Relaxed structures from a DFT study of one Ga atom on free-standing pristine monolayer 1H-MoSe2

They can include metastable forms and reference structures, such as a clean host or a free molecule. Learned potentials proposed many of the starting structures, and made any amorphous part.

A slab (GaMo27Se54, net moment 1 μB), relaxed in r2SCAN+rVV10:
82
Lattice="14.8664 8.5831 0 -14.8664 8.5831 0 0 0 17" pbc="T T F"
Se 1.657 0.957 5.892
Se -6.613 3.816 5.882
Se -3.309 3.807 5.891
Se 0.003 3.807 5.89
Se 3.307 3.816 5.882
Se 6.613 3.819 5.881
Se -11.568 6.684 5.891
Se -8.262 6.677 5.875
Se -4.957 6.674 5.875
Se -1.653 6.668 5.881
Se 1.651 6.674 5.875
Se 4.956 6.677 5.875
Se 8.262 6.684 5.89
Se 11.568 6.68 5.934
Se -9.909 9.54 5.882
Se -6.607 9.538 5.875
Se -3.304 9.533 5.882
Se -0.002 9.533 5.882
Se 3.301 9.538 5.875
Se 6.603 9.54 5.882
Se 9.904 9.541 5.892
Se 13.213 9.53 5.935
Se -4.948 12.398 5.891
Se -1.653 12.391 5.892
Se 1.642 12.398 5.89
Se 4.947 12.402 5.881
Se -0.007 15.262 5.934
Mo 3.312 1.913 7.546
Mo -8.264 4.773 7.534
Mo -4.961 4.774 7.538
Mo -1.653 4.764 7.544
Mo 1.655 4.774 7.538
Mo 4.958 4.772 7.535
Mo 8.262 4.771 7.543
Mo -9.905 7.631 7.538
Mo -6.609 7.63 7.531
Mo -3.307 7.624 7.535
Mo 0 7.624 7.535
Mo 3.302 7.629 7.531
Mo 6.599 7.63 7.538
Mo -8.255 10.492 7.535
Mo -4.959 10.484 7.538
Mo -1.653 10.48 7.546
Mo 1.653 10.484 7.538
Mo 4.949 10.492 7.534
Mo 8.249 10.496 7.546
Mo 3.299 13.354 7.543
Mo 0.033 1.915 7.56
Mo 13.214 7.629 7.597
Mo -13.193 7.655 7.56
Mo 9.887 7.655 7.56
Mo 11.528 10.498 7.56
Mo -3.294 13.319 7.56
Mo -0.012 13.319 7.56
Se -1.653 1.011 9.218
Se 1.68 0.971 9.222
Se -6.618 3.826 9.195
Se -3.318 3.833 9.202
Se 0.011 3.833 9.202
Se 3.312 3.826 9.195
Se 6.606 3.815 9.192
Se 11.512 6.647 9.218
Se -11.542 6.678 9.201
Se -8.255 6.677 9.192
Se -4.96 6.68 9.192
Se -1.653 6.676 9.192
Se 1.654 6.68 9.192
Se 4.949 6.677 9.192
Se 8.236 6.678 9.202
Se -9.898 9.539 9.195
Se -6.61 9.532 9.192
Se -3.31 9.523 9.195
Se 0.004 9.523 9.195
Se 3.304 9.532 9.192
Se 6.592 9.539 9.195
Se 9.88 9.554 9.222
Se -4.965 12.378 9.202
Se -1.653 12.364 9.222
Se 1.66 12.378 9.202
Se 4.955 12.398 9.192
Se 0.049 15.23 9.219
Ga 13.213 7.63 11.125

A slab (GaMo27Se54, net moment 1 μB), relaxed in r2SCAN+rVV10:
82
Lattice="14.8664 8.5831 0 -14.8664 8.5831 0 0 0 17" pbc="T T F"
Se -6.612 3.817 5.825
Se -3.311 3.817 5.826
Se 0 3.814 5.835
Se 3.307 3.819 5.826
Se 6.611 3.815 5.825
Se -11.566 6.677 5.837
Se -8.262 6.677 5.826
Se -4.957 6.678 5.823
Se -1.652 6.672 5.827
Se 1.653 6.671 5.825
Se 4.957 6.675 5.822
Se 8.262 6.678 5.828
Se 11.563 6.675 5.835
Se -13.207 9.536 5.848
Se -9.907 9.539 5.829
Se -6.606 9.538 5.822
Se -3.303 9.535 5.822
Se 0.001 9.533 5.825
Se 3.303 9.534 5.822
Se 6.604 9.536 5.823
Se 9.905 9.541 5.826
Se -4.951 12.399 5.826
Se -1.654 12.392 5.826
Se 1.651 12.392 5.829
Se 4.952 12.398 5.826
Se 0.004 15.252 5.848
Se -1.655 0.955 5.861
Mo -3.34 1.927 7.49
Mo 0.018 1.926 7.499
Mo 3.324 1.925 7.488
Mo -8.262 4.77 7.482
Mo -4.96 4.774 7.483
Mo -1.663 4.767 7.488
Mo 1.657 4.769 7.488
Mo 4.959 4.771 7.483
Mo -13.205 7.623 7.502
Mo -9.909 7.628 7.489
Mo -6.608 7.632 7.48
Mo -3.304 7.629 7.48
Mo 0.003 7.627 7.482
Mo 3.304 7.628 7.48
Mo 6.607 7.629 7.48
Mo 9.906 7.639 7.488
Mo -8.253 10.491 7.482
Mo -4.955 10.49 7.48
Mo -1.652 10.486 7.483
Mo 1.655 10.484 7.482
Mo 4.953 10.489 7.48
Mo 8.252 10.491 7.483
Mo -6.604 13.35 7.482
Mo -3.302 13.346 7.488
Mo -0.006 13.324 7.487
Mo 3.306 13.35 7.489
Mo -1.659 16.187 7.499
Se -1.67 0.964 9.135
Se -6.614 3.818 9.138
Se -3.32 3.83 9.147
Se 3.317 3.83 9.145
Se -8.254 6.675 9.14
Se -4.958 6.682 9.137
Se -1.654 6.679 9.138
Se 1.655 6.678 9.14
Se 4.958 6.679 9.138
Se 8.255 6.675 9.138
Se -9.894 9.541 9.141
Se -6.603 9.537 9.138
Se -3.306 9.532 9.138
Se 0.001 9.531 9.138
Se 3.305 9.532 9.138
Se 6.6 9.535 9.137
Se 9.889 9.542 9.147
Se -8.254 12.399 9.138
Se -4.956 12.393 9.14
Se -1.659 12.378 9.145
Se 1.656 12.38 9.141
Se 4.958 12.393 9.139
Se 0 3.83 9.152
Se -11.55 6.668 9.151
Se 11.549 6.667 9.152
Se -13.194 9.543 9.155
Se 0.005 15.237 9.155
Ga -0.084 0.048 11.178

A slab (GaMo27Se54, net moment 1 μB), relaxed in r2SCAN+rVV10:
82
Lattice="14.8664 8.5831 0 -14.8664 8.5831 0 0 0 17" pbc="T T F"
Se -9.699 9.4 6.747
Se 12.94 9.36 6.734
Se -3.354 3.798 6.841
Se 0.021 4.031 6.815
Se -8.189 6.599 6.828
Se -4.938 6.649 6.842
Se 4.896 6.65 6.844
Se 8.178 6.634 6.84
Se -1.664 6.724 6.841
Se 1.633 6.912 6.753
Se -13.027 9.42 6.84
Se -6.55 9.496 6.836
Se -3.303 9.544 6.833
Se 6.54 9.502 6.831
Se 9.773 9.486 6.824
Se -0.036 9.626 6.831
Se 3.284 9.6 6.836
Se -8.301 12.362 6.843
Se -5.005 12.365 6.836
Se -1.687 12.426 6.837
Se 1.63 12.435 6.841
Se 4.957 12.383 6.833
Se 8.241 12.351 6.837
Se -3.429 15.181 6.821
Se 3.384 15.207 6.827
Se 3.208 3.744 6.906
Se -0.029 15.297 6.871
Ga -0.904 1.983 8.498
Mo 1.394 2.681 8.499
Mo -4.983 4.738 8.501
Mo 4.922 4.743 8.5
Mo -1.737 4.827 8.5
Mo 1.602 5.189 8.5
Mo -9.796 7.56 8.5
Mo -6.574 7.588 8.5
Mo -3.306 7.649 8.5
Mo 6.537 7.602 8.5
Mo 9.815 7.583 8.5
Mo -0.009 7.744 8.5
Mo 3.277 7.705 8.5
Mo -11.202 10.213 8.5
Mo -8.195 10.434 8.5
Mo 8.17 10.445 8.5
Mo 11.363 10.449 8.5
Mo -4.945 10.47 8.5
Mo -1.683 10.533 8.5
Mo 1.625 10.543 8.5
Mo 4.934 10.498 8.5
Mo -6.66 13.312 8.5
Mo -3.372 13.319 8.5
Mo 3.32 13.334 8.5
Mo 6.618 13.305 8.5
Mo -0.033 13.37 8.5
Mo -1.822 16.109 8.5
Mo 1.749 16.108 8.5
Se 3.208 3.743 10.093
Se -0.029 15.297 10.129
Se -3.353 3.798 10.16
Se 0.021 4.03 10.185
Se -8.189 6.599 10.172
Se -4.938 6.649 10.159
Se 4.896 6.65 10.156
Se 8.178 6.634 10.16
Se -1.663 6.724 10.16
Se 1.633 6.911 10.247
Se -13.028 9.421 10.16
Se -6.551 9.496 10.164
Se -3.303 9.544 10.168
Se 6.54 9.501 10.169
Se 9.772 9.486 10.177
Se -0.036 9.626 10.169
Se 3.284 9.6 10.164
Se -8.302 12.362 10.156
Se -5.005 12.365 10.164
Se -1.687 12.426 10.163
Se 1.63 12.435 10.16
Se 4.957 12.383 10.167
Se 8.241 12.351 10.164
Se -3.429 15.181 10.179
Se 3.384 15.207 10.172
Se -9.699 9.401 10.253
Se 12.939 9.359 10.266

A slab (GaMo27Se54, net moment 1 μB), relaxed in r2SCAN+rVV10:
82
Lattice="14.8664 8.5831 0 -14.8664 8.5831 0 0 0 17" pbc="T T F"
Se -0.001 3.977 6.72
Se -3.414 15.186 6.734
Se 3.412 15.186 6.734
Se -6.573 3.797 6.779
Se -3.27 3.815 6.821
Se 3.268 3.815 6.821
Se 6.571 3.797 6.779
Se -8.232 6.656 6.783
Se -4.943 6.671 6.764
Se -1.657 6.73 6.782
Se 1.655 6.731 6.781
Se 4.941 6.671 6.764
Se 8.23 6.656 6.783
Se -9.934 9.52 6.813
Se -6.627 9.52 6.762
Se 6.625 9.52 6.762
Se 9.933 9.519 6.814
Se -3.318 9.552 6.76
Se -0.001 9.574 6.774
Se 3.316 9.552 6.76
Se -5.001 12.369 6.774
Se -1.673 12.406 6.808
Se 1.67 12.405 6.808
Se 4.998 12.37 6.774
Se 0 15.225 6.927
Se -13.233 9.524 6.969
Se 13.233 9.524 6.971
Mo -4.937 4.782 8.442
Mo 4.935 4.782 8.441
Mo -6.587 7.62 8.427
Mo 6.585 7.62 8.427
Mo -3.319 7.662 8.427
Mo -0.001 7.685 8.437
Mo 3.317 7.662 8.427
Mo -8.262 10.468 8.439
Mo -4.984 10.469 8.425
Mo -1.676 10.491 8.436
Mo 1.674 10.491 8.436
Mo 4.982 10.469 8.425
Mo 8.26 10.468 8.439
Mo -6.646 13.325 8.435
Mo 6.644 13.325 8.435
Mo 3.344 1.929 8.503
Mo -1.62 4.859 8.473
Mo 1.619 4.86 8.472
Mo -9.876 7.58 8.467
Mo 9.874 7.58 8.467
Mo 11.52 10.513 8.504
Mo -3.387 13.324 8.462
Mo -0.001 13.283 8.489
Mo 3.383 13.324 8.462
Mo -1.964 15.977 8.541
Mo 1.961 15.98 8.54
Mo 0.001 2.374 8.555
Ga -0.005 0.081 8.99
Se -6.58 3.8 10.094
Se 6.578 3.8 10.094
Se -3.303 3.873 10.12
Se 3.301 3.873 10.119
Se -8.195 6.646 10.098
Se 8.192 6.645 10.098
Se -4.945 6.687 10.095
Se 4.943 6.687 10.094
Se -1.669 6.774 10.103
Se 1.667 6.774 10.104
Se -9.864 9.515 10.121
Se -6.612 9.515 10.093
Se -3.329 9.547 10.093
Se 3.327 9.547 10.093
Se 6.61 9.515 10.093
Se 9.862 9.515 10.122
Se -0.001 9.573 10.094
Se -5.025 12.342 10.102
Se 5.022 12.342 10.101
Se -1.703 12.357 10.112
Se 1.7 12.357 10.112
Se -3.501 15.129 10.247
Se 0.001 15.072 10.224
Se 3.497 15.13 10.245
Se 0 4.095 10.28
Se -13.058 9.601 10.263
Se 13.056 9.603 10.266

A slab (GaMo27Se54, net moment 1 μB), relaxed in r2SCAN+rVV10:
82
Lattice="14.8664 8.5831 0 -14.8664 8.5831 0 0 0 17" pbc="T T F"
Se 1.628 0.95 5.933
Se -3.328 3.811 5.892
Se -0.017 3.801 5.934
Se 3.293 3.811 5.891
Se 6.594 3.81 5.882
Se -8.284 6.673 5.882
Se -4.977 6.67 5.882
Se -1.674 6.661 5.89
Se 1.639 6.661 5.89
Se 4.942 6.67 5.882
Se 8.249 6.673 5.882
Se -9.932 9.537 5.89
Se -6.626 9.53 5.876
Se -3.321 9.528 5.876
Se -0.018 9.521 5.882
Se 3.286 9.528 5.876
Se 6.591 9.531 5.876
Se 9.897 9.537 5.891
Se 13.202 9.533 5.933
Se -4.971 12.391 5.876
Se -1.669 12.386 5.882
Se 1.633 12.386 5.882
Se 4.936 12.392 5.876
Se 8.238 12.393 5.882
Se -0.018 15.244 5.891
Se -3.313 15.251 5.891
Se 3.277 15.252 5.89
Mo -4.982 4.766 7.546
Mo 4.947 4.766 7.546
Mo 8.247 4.763 7.535
Mo -9.932 7.624 7.543
Mo -6.629 7.626 7.535
Mo -3.326 7.628 7.538
Mo -0.018 7.618 7.543
Mo 3.291 7.628 7.538
Mo 6.594 7.626 7.535
Mo 9.897 7.624 7.544
Mo -8.269 10.484 7.538
Mo -4.973 10.483 7.532
Mo -1.671 10.478 7.535
Mo 1.636 10.478 7.535
Mo 4.938 10.483 7.532
Mo 8.234 10.484 7.539
Mo -3.324 13.337 7.539
Mo -0.018 13.334 7.546
Mo 3.289 13.338 7.538
Mo 6.584 13.346 7.535
Mo -0.019 1.899 7.595
Mo 3.309 1.926 7.559
Mo -1.703 4.768 7.559
Mo 1.669 4.768 7.559
Mo 11.523 10.509 7.56
Mo -1.659 16.173 7.559
Mo 1.623 16.173 7.559
Se -3.351 3.825 9.221
Se 3.316 3.825 9.221
Se -0.017 3.864 9.217
Se -8.277 6.669 9.193
Se -4.982 6.679 9.195
Se -1.682 6.686 9.201
Se 1.647 6.686 9.202
Se 4.947 6.68 9.195
Se 8.242 6.668 9.193
Se -13.183 9.502 9.217
Se -9.907 9.532 9.201
Se -6.62 9.531 9.192
Se -3.324 9.533 9.192
Se -0.017 9.529 9.193
Se 3.289 9.533 9.192
Se 6.585 9.531 9.193
Se 9.872 9.532 9.202
Se 13.147 9.501 9.219
Se -8.262 12.393 9.195
Se -4.974 12.386 9.193
Se -1.674 12.377 9.195
Se 1.639 12.377 9.195
Se 4.939 12.386 9.192
Se 8.227 12.393 9.195
Se -3.33 15.232 9.202
Se -0.018 15.218 9.221
Se 3.295 15.232 9.201
Ga -0.016 1.901 11.124

A slab (GaMo27Se54, net moment 1 μB), relaxed in r2SCAN+rVV10:
82
Lattice="14.8664 8.5831 0 -14.8664 8.5831 0 0 0 17" pbc="T T F"
Se -1.638 0.958 5.575
Se 1.656 0.965 5.597
Se -6.602 3.822 5.634
Se -3.305 3.8 5.606
Se 0.015 3.835 5.578
Se 3.31 3.827 5.621
Se 6.612 3.821 5.627
Se -11.57 6.689 5.634
Se -8.259 6.682 5.636
Se -4.954 6.676 5.632
Se -1.65 6.678 5.628
Se 1.661 6.693 5.623
Se 4.963 6.69 5.627
Se 8.267 6.687 5.627
Se -9.907 9.543 5.627
Se -6.605 9.538 5.636
Se -3.302 9.538 5.629
Se 0.004 9.546 5.629
Se 3.31 9.552 5.636
Se 6.615 9.551 5.631
Se 9.928 9.56 5.601
Se -4.955 12.397 5.624
Se -1.651 12.403 5.625
Se 1.654 12.409 5.629
Se 4.957 12.41 5.636
Se -3.301 15.252 5.579
Se -0.005 15.27 5.603
Mo -0.017 1.947 7.222
Mo 13.169 7.651 7.226
Mo 11.61 10.461 7.242
Mo 3.297 1.917 7.272
Mo -1.641 4.742 7.266
Mo -8.255 4.776 7.294
Mo -4.939 4.761 7.284
Mo 1.646 4.776 7.271
Mo 4.961 4.78 7.282
Mo 8.267 4.775 7.282
Mo -9.914 7.641 7.29
Mo -6.604 7.629 7.293
Mo -3.301 7.629 7.287
Mo 0.006 7.634 7.283
Mo 3.31 7.639 7.287
Mo 6.616 7.643 7.285
Mo -13.239 7.655 7.274
Mo 9.948 7.65 7.264
Mo -8.26 10.498 7.289
Mo -4.951 10.495 7.289
Mo -1.651 10.496 7.284
Mo 1.652 10.504 7.29
Mo 4.965 10.503 7.293
Mo 8.282 10.493 7.284
Mo -3.304 13.37 7.274
Mo -0.005 13.37 7.275
Mo 3.3 13.365 7.291
Se 1.608 0.983 8.92
Se -6.594 3.816 8.946
Se -3.269 3.772 8.925
Se -0.009 3.799 8.934
Se 3.3 3.823 8.932
Se 6.612 3.827 8.941
Se -11.584 6.699 8.94
Se -4.944 6.668 8.947
Se -1.646 6.658 8.931
Se 1.653 6.677 8.939
Se 4.965 6.685 8.943
Se 8.285 6.695 8.928
Se 11.577 6.711 8.937
Se -6.606 9.543 8.947
Se -3.299 9.539 8.945
Se 0 9.542 8.943
Se 3.307 9.548 8.947
Se 6.626 9.545 8.946
Se 9.968 9.538 8.929
Se -9.924 9.551 8.943
Se -4.948 12.412 8.94
Se -1.653 12.413 8.935
Se 1.641 12.419 8.945
Se -0.042 15.304 8.918
Se -8.262 6.684 8.95
Se 4.955 12.411 8.951
Ga -1.593 0.937 9.25
Se -1.58 0.943 11.425

A slab (GaMo27Se54, net moment 1 μB), relaxed in r2SCAN+rVV10:
82
Lattice="14.8664 8.5831 0 -14.8664 8.5831 0 0 0 17" pbc="T T F"
Se 1.622 0.948 5.575
Se -3.326 3.818 5.622
Se -0.032 3.825 5.578
Se 3.289 3.793 5.604
Se 6.585 3.813 5.634
Se -8.283 6.679 5.628
Se -4.979 6.681 5.628
Se -1.677 6.684 5.624
Se 1.633 6.67 5.628
Se 4.937 6.668 5.632
Se 8.243 6.674 5.637
Se 11.552 6.681 5.634
Se -6.632 9.543 5.632
Se -3.328 9.543 5.636
Se -0.022 9.538 5.628
Se 3.286 9.531 5.629
Se 6.59 9.53 5.636
Se 9.892 9.536 5.628
Se 13.196 9.54 5.598
Se -9.947 9.552 5.604
Se -4.975 12.402 5.637
Se -1.672 12.4 5.628
Se 1.634 12.394 5.623
Se 4.939 12.389 5.624
Se 8.239 12.396 5.628
Se 3.286 15.243 5.579
Se -0.015 15.259 5.6
Mo 0.006 1.941 7.223
Mo 3.234 1.877 7.242
Mo -13.191 7.637 7.224
Mo 1.625 4.734 7.265
Mo -4.977 4.772 7.283
Mo -1.662 4.767 7.272
Mo 4.922 4.754 7.284
Mo 8.238 4.768 7.294
Mo -9.964 7.641 7.265
Mo -6.633 7.634 7.286
Mo -3.327 7.63 7.288
Mo -0.023 7.627 7.283
Mo 3.285 7.622 7.286
Mo 6.587 7.621 7.294
Mo 9.898 7.633 7.29
Mo 13.222 7.645 7.274
Mo -8.299 10.486 7.285
Mo -4.982 10.495 7.294
Mo -1.67 10.495 7.29
Mo 1.635 10.488 7.284
Mo 4.935 10.487 7.289
Mo 8.244 10.49 7.289
Mo 11.554 10.492 7.273
Mo -3.317 13.356 7.291
Mo -0.013 13.361 7.274
Mo 3.288 13.361 7.273
Mo 6.583 13.35 7.282
Se -1.621 0.975 8.919
Se -3.316 3.815 8.933
Se -0.005 3.791 8.934
Se 3.251 3.766 8.926
Se 6.577 3.808 8.946
Se 1.63 6.65 8.93
Se -11.595 6.701 8.935
Se -8.302 6.687 8.93
Se -4.981 6.677 8.944
Se -1.669 6.668 8.94
Se 4.928 6.661 8.947
Se 11.567 6.69 8.94
Se -9.988 9.532 8.927
Se -6.643 9.537 8.947
Se -3.324 9.539 8.948
Se -0.017 9.534 8.943
Se 3.282 9.531 8.945
Se 6.589 9.535 8.948
Se 9.908 9.542 8.944
Se -1.659 12.41 8.944
Se 1.636 12.404 8.934
Se 4.931 12.404 8.94
Se 8.239 12.402 8.942
Se 0.023 15.293 8.919
Se 8.245 6.676 8.951
Se -4.972 12.403 8.951
Ga 1.573 0.92 9.25
Se 1.579 0.929 11.425

A slab (GaMo27Se54, net moment 1 μB), relaxed in r2SCAN+rVV10:
82
Lattice="14.8664 8.5831 0 -14.8664 8.5831 0 0 0 17" pbc="T T F"
Ga -13.235 7.658 5.875
Se -1.703 1 7.778
Se 1.63 1.04 7.782
Se -6.629 3.844 7.807
Se -3.334 3.855 7.805
Se -0.034 3.862 7.797
Se 3.295 3.862 7.798
Se 6.595 3.855 7.805
Se -11.535 6.676 7.783
Se -8.259 6.707 7.798
Se -4.972 6.706 7.807
Se -1.676 6.709 7.807
Se 1.631 6.706 7.807
Se 4.938 6.709 7.807
Se 8.233 6.706 7.808
Se 11.52 6.707 7.799
Se -9.903 9.583 7.778
Se -6.614 9.569 7.805
Se -3.327 9.561 7.808
Se -0.026 9.553 7.805
Se 3.288 9.553 7.806
Se 6.587 9.562 7.808
Se 9.875 9.568 7.805
Se -4.977 12.427 7.807
Se -1.682 12.407 7.799
Se 1.631 12.393 7.779
Se 4.943 12.407 7.799
Se -0.071 15.259 7.782
Mo -0.055 1.944 9.44
Mo 3.316 1.944 9.44
Mo -13.236 7.659 9.405
Mo -9.909 7.685 9.441
Mo 13.171 7.685 9.441
Mo -0.01 13.348 9.441
Mo 3.271 13.348 9.441
Mo -3.334 1.942 9.454
Mo -8.284 4.8 9.457
Mo -4.981 4.802 9.465
Mo -1.677 4.803 9.461
Mo 1.63 4.794 9.456
Mo 4.939 4.804 9.461
Mo 8.242 4.802 9.465
Mo -6.622 7.66 9.462
Mo -3.325 7.659 9.468
Mo -0.023 7.654 9.465
Mo 3.284 7.653 9.465
Mo 6.586 7.659 9.468
Mo 9.882 7.66 9.462
Mo -8.272 10.525 9.454
Mo -4.971 10.521 9.465
Mo -1.676 10.513 9.462
Mo 1.631 10.509 9.455
Mo 4.937 10.513 9.462
Mo 8.232 10.521 9.465
Mo -3.321 13.383 9.457
Se -1.679 0.987 11.108
Se 1.63 0.977 11.066
Se -6.635 3.848 11.118
Se -3.329 3.845 11.117
Se -0.026 3.837 11.109
Se 3.287 3.837 11.109
Se 6.59 3.846 11.118
Se -11.59 6.709 11.067
Se -8.285 6.713 11.11
Se -4.978 6.706 11.124
Se -1.673 6.703 11.124
Se 1.631 6.697 11.118
Se 4.934 6.703 11.124
Se 8.239 6.706 11.124
Se 11.546 6.713 11.11
Se -9.926 9.57 11.109
Se -6.625 9.569 11.118
Se -3.324 9.567 11.125
Se -0.021 9.562 11.118
Se 3.282 9.562 11.118
Se 6.585 9.567 11.125
Se 9.886 9.569 11.118
Se -4.97 12.431 11.119
Se -1.665 12.427 11.11
Se 1.63 12.42 11.109
Se 4.926 12.427 11.11
Se -0.016 15.292 11.067
